Relaxed surfaces of CoAlNa2O4 (P2/c)

Miller indices refer to the conventional cell with roughly a = 5.5 Å, b = 5.7 Å, c = 5.0 Å, beta = 107.5°. A slab's termination, or an adsorbate's site, needn't be the most stable one. Unless it was free, the lattice is the bulk crystal's, which may come from another functional.

A (10-1) slab (6 Al, 6 Co, 12 Na and 24 O atoms), relaxed in r2SCAN:
48
Lattice="5.7303 0 0 0 6.2015 0 0 0 25.656" pbc="T T F"
Na 2.14 3.806 7.338
Na 5.015 3.795 7.329
O 0.742 1.924 7.422
O 3.545 1.925 7.437
Co 5.012 0.72 7.678
O 0.742 5.638 7.731
Al 2.143 0.755 7.756
O 3.546 5.626 7.753
O 5.011 0.607 9.524
O 2.167 0.641 9.597
Na 0.697 2.499 9.645
Na 3.605 2.481 9.661
Co 0.718 5.535 9.687
Al 3.569 5.509 9.677
O 2.159 4.246 9.842
O 5.003 4.267 9.825
O 0.721 5.478 11.62
O 3.569 5.498 11.607
Na 2.127 1.11 11.795
Na 5.031 1.113 11.774
Al 2.148 4.202 11.779
Co 5.01 4.203 11.776
O 0.725 2.928 11.94
O 3.563 2.907 11.947
O 2.168 4.172 13.71
O 5.005 4.151 13.716
Co 0.72 2.876 13.88
Al 3.582 2.877 13.878
Na 0.7 5.966 13.882
Na 3.603 5.969 13.861
O 2.162 1.581 14.049
O 5.01 1.601 14.036
O 0.728 2.812 15.831
O 3.571 2.833 15.814
Co 5.012 1.544 15.969
Al 2.161 1.57 15.979
Na 2.125 4.598 15.996
Na 5.034 4.58 16.012
O 3.563 0.237 16.059
O 0.719 0.27 16.132
Al 3.587 0.123 17.9
O 4.988 1.441 17.925
O 2.185 1.453 17.904
Co 0.719 0.158 17.978
O 2.185 5.154 18.219
O 4.988 5.155 18.234
Na 0.716 3.284 18.327
Na 3.591 3.273 18.318

A (121) slab (10 Al, 10 Co, 20 Na and 40 O atoms), relaxed in r2SCAN:
80
Lattice="8.4436 0 0 0.6445 8.418 0 0 0 23.575" pbc="T T F"
Na 8.111 0.675 7.343
Na 6.119 2.749 7.297
Na 4.154 4.853 7.349
O 8.453 3.017 7.428
O 6.543 5.094 7.433
Na 2.248 6.984 7.394
O 4.62 7.162 7.422
O 1.993 0.878 7.471
Co 3.854 0.631 7.7
Co 1.884 2.756 7.693
O 1.837 4.707 7.74
O 8.357 6.782 7.712
O 5.805 0.443 7.763
O 3.818 2.57 7.786
Al 8.364 4.845 7.752
Al 6.43 6.927 7.753
O 1.972 2.826 9.539
O 3.92 0.708 9.556
O 8.449 4.912 9.591
Na 4.151 6.815 9.639
O 6.485 7.022 9.596
Na 1.564 0.502 9.664
Al 5.861 0.538 9.685
Na 8.078 2.598 9.675
Al 3.908 2.659 9.676
Co 1.931 4.745 9.699
Na 6.129 4.701 9.682
Co 8.428 6.848 9.703
O 7.741 0.349 9.846
O 5.794 2.445 9.821
O 3.861 4.557 9.845
O 1.891 6.662 9.86
O 5.861 0.564 11.609
O 3.883 2.665 11.604
O 1.97 4.773 11.648
O 8.479 6.88 11.63
Na 3.573 0.376 11.799
Co 7.78 0.385 11.792
Na 1.584 2.493 11.776
Co 5.82 2.484 11.783
Al 3.872 4.592 11.783
Na 8.082 4.594 11.782
Al 1.93 6.696 11.792
Na 6.163 6.693 11.793
O 5.766 4.408 11.945
O 3.832 6.515 11.927
O 1.274 0.204 11.971
O 7.739 2.305 11.966
O 5.86 2.52 13.729
O 3.91 4.626 13.715
O 1.941 6.73 13.73
O 7.807 0.424 13.754
Al 1.249 0.211 13.899
Na 5.523 0.272 13.9
Al 7.74 2.331 13.89
Na 3.593 2.367 13.911
Co 5.817 4.439 13.872
Na 1.651 4.473 13.936
Co 3.87 6.542 13.876
Na 8.116 6.586 13.893
O 3.185 0.043 14.036
O 1.237 2.161 14.019
O 7.76 4.265 13.979
O 5.797 6.375 13.984
O 1.339 0.299 15.789
O 7.795 2.426 15.812
Al 7.815 4.36 15.822
Al 5.881 6.442 15.824
O 3.964 6.58 15.835
Co 3.273 0.114 15.882
Co 1.303 2.238 15.875
O 5.888 4.505 15.863
O 3.164 1.991 16.104
O 7.702 6.194 16.142
O 5.792 8.27 16.147
Na 5.489 2.195 16.232
O 1.182 4.125 16.153
Na 3.554 4.303 16.181
Na 1.648 6.434 16.226
Na 7.482 0.12 16.278

A (111) slab (8 Al, 8 Co, 16 Na and 32 O atoms), relaxed in r2SCAN:
64
Lattice="7.5862 0 0 3.2469 7.2422 0 0 0 25.4592" pbc="T T F"
Na 3.375 0.418 7.403
O 2.127 2.567 7.379
Co 8.75 3.956 7.783
O 7.743 5.681 7.865
Na 0.597 1.095 7.976
O 7.12 3.284 8.18
Al 6.2 4.841 8.524
O 5.096 6.413 8.499
Na 5.602 1.842 8.873
O 4.597 4.006 8.856
Al 3.593 5.504 9.156
O 10.047 7.042 9.183
O 9.502 4.586 9.364
Na 2.946 2.484 9.511
Co 8.389 6.147 9.644
O 4.052 0.491 9.864
O 6.775 5.231 10.222
Na 7.86 3.131 10.365
Co 5.677 6.827 10.366
O 1.328 1.142 10.565
O 4.03 5.875 10.896
Al 7.295 0.23 11.03
Na 5.146 3.806 11.072
O 6.203 1.785 11.214
O 8.941 6.531 11.497
Al 4.595 0.869 11.694
Na 2.391 4.45 11.704
O 3.521 2.454 11.92
O 6.232 7.186 12.159
Co 1.883 1.515 12.387
Na 7.29 5.126 12.39
O 8.382 3.092 12.616
O 7.838 0.578 12.844
Co 6.75 2.155 13.072
Na 4.591 5.786 13.069
O 5.649 3.726 13.3
O 5.112 1.216 13.54
Al 4.038 2.801 13.766
Na 9.49 6.462 13.755
O 2.94 4.381 13.962
O 2.431 1.885 14.245
Al 8.925 3.44 14.429
Na 6.735 7.106 14.387
O 7.85 5.037 14.563
O 7.305 2.528 14.894
Na 0.773 0.539 15.094
Co 6.203 4.085 15.093
O 5.105 5.681 15.238
O 4.582 3.179 15.595
Co 3.491 4.766 15.815
Na 5.687 1.186 15.948
O 9.965 6.326 16.095
O 1.833 3.871 16.277
Al 8.287 5.408 16.304
Na 3.032 1.828 16.586
O 7.284 6.907 16.604
Al 5.68 6.071 16.935
O 6.784 4.499 16.96
O 1.513 0.386 17.28
Na 8.036 2.575 17.483
O 4.137 5.231 17.594
Co 3.131 6.957 17.676
O 6.506 1.103 18.081
Na 5.259 3.252 18.056

A (011) slab (6 Al, 6 Co, 12 Na and 24 O atoms), relaxed in r2SCAN:
48
Lattice="5.4914 0 0 1.4942 7.4376 0 0 0 25.0178" pbc="T T F"
Na 2.248 5.286 7.16
O 6.373 7.226 7.424
O 3.638 3.267 7.567
Co 4.205 1.531 7.667
Na 1.594 2.684 8.217
O 5.888 4.671 8.404
O 2.9 0.689 8.555
Al 5.272 6.37 8.577
Na 0.894 0.057 9.203
O 5.06 2.001 9.212
Al 4.392 3.838 9.188
O 3.692 5.61 9.288
Na 1.684 4.893 10.217
O 5.871 6.842 10.245
Co 3.623 1.187 10.282
O 2.921 2.99 10.29
O 5.066 4.189 11.045
Na 0.881 2.271 11.086
Co 4.378 6.006 11.149
O 2.191 0.371 11.242
O 4.337 1.609 12.018
Al 3.631 3.394 12.015
O 2.932 5.191 12.117
Na 1.649 7.112 12.082
Na 6.345 4.503 12.936
O 5.063 6.424 12.901
Al 2.869 0.783 13.003
O 2.163 2.568 13
O 4.309 3.806 13.776
Na 5.62 1.906 13.932
Co 3.616 5.609 13.869
O 2.928 7.426 13.973
O 3.579 1.187 14.728
Co 2.878 2.99 14.736
O 2.123 4.773 14.773
Na 6.31 6.722 14.801
O 4.302 6.005 15.73
Al 2.108 0.339 15.83
O 1.44 2.176 15.806
Na 5.606 4.12 15.815
Al 2.722 5.244 16.441
O 3.6 3.489 16.462
O 2.107 6.944 16.614
Na 4.906 1.493 16.801
Co 2.295 2.646 17.351
O 2.862 0.911 17.451
O 1.621 4.389 17.594
Na 5.747 6.329 17.858
